Relaxed structures from a DFT study of N on O's site in amorphous InGaZnO4

They can include metastable forms and reference structures, such as a clean host or a free molecule. Learned potentials proposed many of the starting structures, and made any amorphous part.

A periodic cell (Ga24In24NO95Zn24, charge -1), relaxed in r2SCAN:
168
Lattice="12.9342 0 0 0 12.9342 0 0 0 12.9342" pbc="T T T"
O 1.155 1.365 0.043
O 0.47 11.301 0.126
O 12.053 3.144 0.177
O 1.993 4.359 0.26
In 7.708 8.697 0.31
O 11.556 8.674 0.284
In 10.17 11.811 0.338
O 5.344 11.235 0.419
In 10.248 4.094 0.575
O 8.087 5.305 0.771
Zn 3.85 3.755 0.907
O 0.961 6.905 0.948
O 8.844 2.584 0.972
Zn 7.109 3.66 1.111
N 10.768 6.066 1.061
O 2.672 9.537 1.106
Zn 7.08 11.407 1.292
O 10.988 0.341 1.499
O 4.601 7.506 1.584
Ga 1.577 10.962 1.58
Zn 2.191 1.292 1.65
Zn 12.157 1.914 1.66
In 4.637 9.794 1.772
O 2.774 12.369 1.814
O 9.033 8.169 1.948
Ga 10.757 8.9 1.916
Zn 12.403 6.261 2.035
In 2.499 7.602 2.033
O 6.682 9.53 2.026
Ga 9.031 6.279 2.077
O 7.915 12.799 2.158
O 5.611 3.933 2.337
O 10.44 10.673 2.303
O 3.066 2.791 2.566
In 9.39 1.339 2.7
O 0.476 0.958 2.807
O 10.8 2.943 2.77
Zn 11.956 12.234 2.927
In 5.298 5.928 2.954
O 0.44 10.882 3.013
O 5.221 0.514 3.095
O 3.112 5.904 3.245
O 7.274 6.533 3.22
O 11.818 7.998 3.157
Zn 4.924 2.429 3.337
O 0.055 4.988 3.367
Ga 3.727 12.417 3.377
Zn 7.458 8.537 3.533
In 1.919 4.174 3.634
O 4.193 10.657 3.699
O 9.717 5.745 3.774
O 2.296 8.68 3.772
Ga 6.905 12.915 3.776
O 7.794 1.548 4.175
O 10.416 12.905 4.157
In 11.293 4.21 4.329
In 0.336 9.221 4.327
In 9.655 10.908 4.41
O 7.488 11.253 4.447
Ga 0.979 1.054 4.544
O 2.765 0.371 4.714
Zn 7.915 5.533 4.846
O 9.027 8.841 4.765
In 10.639 7.46 4.859
O 1.032 2.816 5.002
Zn 2.382 6.73 5.073
Ga 3.322 9.612 5.106
O 5.434 5.926 5.158
O 6.23 8.827 5.151
O 11.527 9.902 5.203
O 5.075 2.753 5.318
O 0.564 7.325 5.36
O 12.833 0.108 5.677
O 2.792 4.771 5.725
Ga 6.235 10.785 5.779
O 5.948 12.85 5.759
O 11.016 2.798 5.904
O 8.038 3.906 5.897
Ga 4.617 4.476 5.954
O 11.06 5.633 5.995
O 3.552 7.96 5.977
O 1.666 10.093 6.044
In 7.103 1.999 6.079
Ga 5.306 7.561 6.145
In 10.785 0.632 6.177
In 4.151 0.895 6.263
O 4.445 10.546 6.336
Zn 7.955 8.507 6.415
O 7.974 6.585 6.495
O 9.976 11.505 6.524
Zn 1.011 11.894 6.63
Ga 9.576 3.482 6.836
In 1.491 3.429 6.919
In 12.669 6.519 7.036
O 10.914 8.032 7.019
Ga 11.139 9.958 7.036
O 8.955 1.665 7.122
O 7.255 10.122 7.275
O 2.76 12.536 7.458
O 3.296 2.424 7.573
O 5.389 4.587 7.648
Zn 9.711 6.5 7.614
Ga 1.256 9.376 7.769
O 5.862 1.623 7.921
O 12.767 10.685 7.893
O 0.671 1.828 8.015
O 0.593 4.904 7.977
O 5.68 7.645 7.979
Ga 3.734 11.043 7.973
Zn 8.685 11.242 7.95
O 9.644 4.616 8.311
In 6.979 5.992 8.406
O 0.685 7.793 8.355
O 11.002 0.476 8.517
Ga 4.83 3.054 8.48
Zn 2.204 0.986 8.747
O 2.683 9.811 8.83
O 10.258 10.202 8.786
O 8.496 7.439 8.856
O 5.226 11.333 8.936
Zn 6.107 0.09 9.044
Zn 9.161 1.187 9.02
In 6.142 9.36 9.119
O 8.011 12.576 9.14
Ga 12.315 1.601 9.277
In 11.632 11.605 9.586
Zn 0.375 4.441 9.817
O 11.742 3.22 9.884
Ga 10.019 3.974 10.037
In 9.521 8.671 10.123
O 0.076 0.104 10.236
O 4.515 3.249 10.23
Zn 0.112 7.55 10.165
O 8.939 2.533 10.3
O 7.019 5.191 10.285
O 7.776 9.869 10.26
O 2.996 0.706 10.416
O 11.216 7.55 10.608
O 1.492 3.093 10.755
O 4.894 9.486 10.884
O 0.582 5.899 11.04
O 0.741 9.202 11.008
In 2.804 9.194 10.999
Ga 3.162 2.389 11.122
In 7.924 11.732 11.099
O 5.951 12.684 11.153
Zn 5.867 4.129 11.346
O 9.929 5.046 11.508
O 11.104 10.864 11.497
O 2.966 11.205 11.619
Ga 4.791 11.243 11.578
In 1.523 12.685 11.718
Zn 7.959 6.015 11.77
O 9.224 0.147 11.885
O 3.122 7.247 11.963
O 9.047 7.708 11.985
Zn 8.504 1.913 12.082
O 6.436 7.438 12.24
Ga 12.512 9.875 12.242
Zn 5.475 1.187 12.341
Ga 10.738 6.916 12.299
O 6.673 2.644 12.376
Ga 1.717 6.035 12.434
Ga 0.788 3.12 12.472
Ga 4.812 6.852 12.693
O 3.851 2.041 12.809
O 4.847 5.035 12.769
O 8.377 10.669 12.919

A periodic cell (Ga24In24NO95Zn24, charge -1), relaxed in HSE06:
168
Lattice="12.9342 0 0 0 12.9342 0 0 0 12.9342" pbc="T T T"
O 1.174 1.368 0.031
O 0.496 11.294 0.126
O 12.065 3.159 0.208
O 1.989 4.371 0.246
In 7.713 8.688 0.325
O 11.555 8.7 0.303
In 10.157 11.811 0.331
O 5.342 11.216 0.443
In 10.248 4.118 0.505
O 8.098 5.316 0.767
Zn 3.836 3.756 0.894
O 8.874 2.607 0.959
O 0.981 6.896 0.958
Zn 7.117 3.674 1.098
N 10.773 6.064 1.052
O 2.688 9.535 1.139
Zn 7.093 11.39 1.302
O 10.965 0.329 1.499
O 4.595 7.494 1.601
Ga 1.584 10.955 1.588
Zn 2.158 1.289 1.668
Zn 12.114 1.924 1.689
In 4.646 9.781 1.789
O 2.759 12.372 1.836
O 9.039 8.154 1.943
Ga 10.752 8.909 1.936
Zn 12.412 6.245 2.035
In 2.504 7.602 2.044
O 6.684 9.516 2.031
Ga 9.045 6.268 2.077
O 7.887 12.816 2.158
O 5.609 3.938 2.332
O 10.414 10.673 2.308
O 3.047 2.802 2.566
In 9.374 1.336 2.697
O 0.456 0.965 2.82
O 10.778 2.911 2.821
Zn 11.942 12.227 2.923
In 5.293 5.919 2.961
O 0.424 10.862 2.999
O 5.211 0.516 3.119
O 7.266 6.516 3.225
O 11.806 7.997 3.168
Zn 4.908 2.438 3.333
O 3.107 5.899 3.25
O 0.044 4.959 3.372
Ga 3.725 12.412 3.382
Zn 7.458 8.513 3.534
In 1.915 4.178 3.646
O 4.179 10.651 3.692
O 9.717 5.746 3.776
O 2.283 8.675 3.777
Ga 6.899 12.922 3.783
O 7.791 1.544 4.182
O 10.401 12.891 4.164
In 11.279 4.205 4.332
In 0.33 9.216 4.327
In 9.652 10.907 4.426
Ga 0.976 1.061 4.549
O 7.485 11.267 4.46
O 2.761 0.373 4.711
O 9.037 8.841 4.755
Zn 7.919 5.524 4.854
In 10.637 7.458 4.857
O 1.063 2.813 5.016
Zn 2.391 6.732 5.079
Ga 3.314 9.609 5.103
O 5.416 5.931 5.159
O 6.239 8.824 5.157
O 11.537 9.913 5.204
O 5.074 2.762 5.318
O 0.57 7.326 5.359
O 12.832 0.124 5.685
O 2.793 4.771 5.73
Ga 6.238 10.785 5.784
O 5.936 12.859 5.772
O 11.013 2.79 5.901
O 8.042 3.889 5.899
Ga 4.615 4.48 5.958
O 11.07 5.644 5.983
O 3.561 7.965 5.973
O 1.666 10.089 6.046
In 7.102 1.995 6.077
Ga 5.31 7.566 6.146
In 10.783 0.626 6.164
In 4.146 0.905 6.242
O 4.446 10.542 6.319
Zn 7.956 8.505 6.399
O 7.952 6.58 6.506
O 9.983 11.495 6.533
Zn 1.002 11.888 6.622
Ga 9.572 3.452 6.835
In 1.504 3.43 6.924
In 12.675 6.518 7.019
O 10.902 8.031 6.999
Ga 11.143 9.951 7.035
O 8.957 1.64 7.106
O 7.261 10.119 7.268
O 2.762 12.536 7.439
O 3.312 2.418 7.558
Zn 9.707 6.465 7.589
O 5.379 4.599 7.651
Ga 1.251 9.378 7.769
O 5.888 1.641 7.923
O 12.767 10.684 7.894
Ga 3.727 11.043 7.947
O 0.688 1.849 8.033
O 0.6 4.909 7.958
O 5.69 7.672 7.98
Zn 8.694 11.221 7.967
O 9.677 4.583 8.297
O 0.65 7.805 8.342
In 6.958 6.019 8.421
O 11.016 0.472 8.52
Ga 4.84 3.056 8.469
Zn 2.218 0.978 8.733
O 2.683 9.814 8.818
O 10.277 10.191 8.798
O 8.529 7.387 8.866
O 5.227 11.339 8.886
Zn 6.119 0.084 9.025
Zn 9.166 1.168 9.007
In 6.129 9.393 9.109
O 8.015 12.563 9.15
Ga 12.327 1.597 9.28
In 11.635 11.605 9.582
Zn 0.395 4.441 9.805
O 11.759 3.213 9.893
Ga 10.034 3.955 10.024
In 9.514 8.651 10.105
O 0.079 0.093 10.232
O 4.508 3.233 10.214
Zn 0.112 7.559 10.166
O 7.787 9.871 10.218
O 8.967 2.512 10.293
O 6.989 5.217 10.284
O 2.977 0.707 10.417
O 11.224 7.597 10.65
O 1.492 3.099 10.766
O 4.889 9.516 10.864
O 0.617 5.911 11.017
O 0.756 9.198 11.025
In 2.81 9.206 10.987
Ga 3.154 2.386 11.116
In 7.907 11.714 11.098
O 5.944 12.662 11.161
Zn 5.841 4.135 11.336
O 9.915 5.035 11.482
O 11.131 10.9 11.51
O 2.961 11.207 11.625
Ga 4.781 11.242 11.616
In 1.518 12.687 11.716
Zn 7.975 6.021 11.755
O 9.179 0.125 11.906
O 3.132 7.268 11.966
O 9.043 7.725 11.982
Zn 8.511 1.915 12.077
Ga 12.52 9.886 12.242
Zn 5.489 1.205 12.319
Ga 10.744 6.994 12.339
O 6.431 7.459 12.261
O 6.685 2.658 12.365
Ga 1.728 6.048 12.426
Ga 0.789 3.12 12.48
Ga 4.813 6.858 12.702
O 3.865 2.054 12.787
O 4.84 5.047 12.766
O 8.37 10.653 12.912
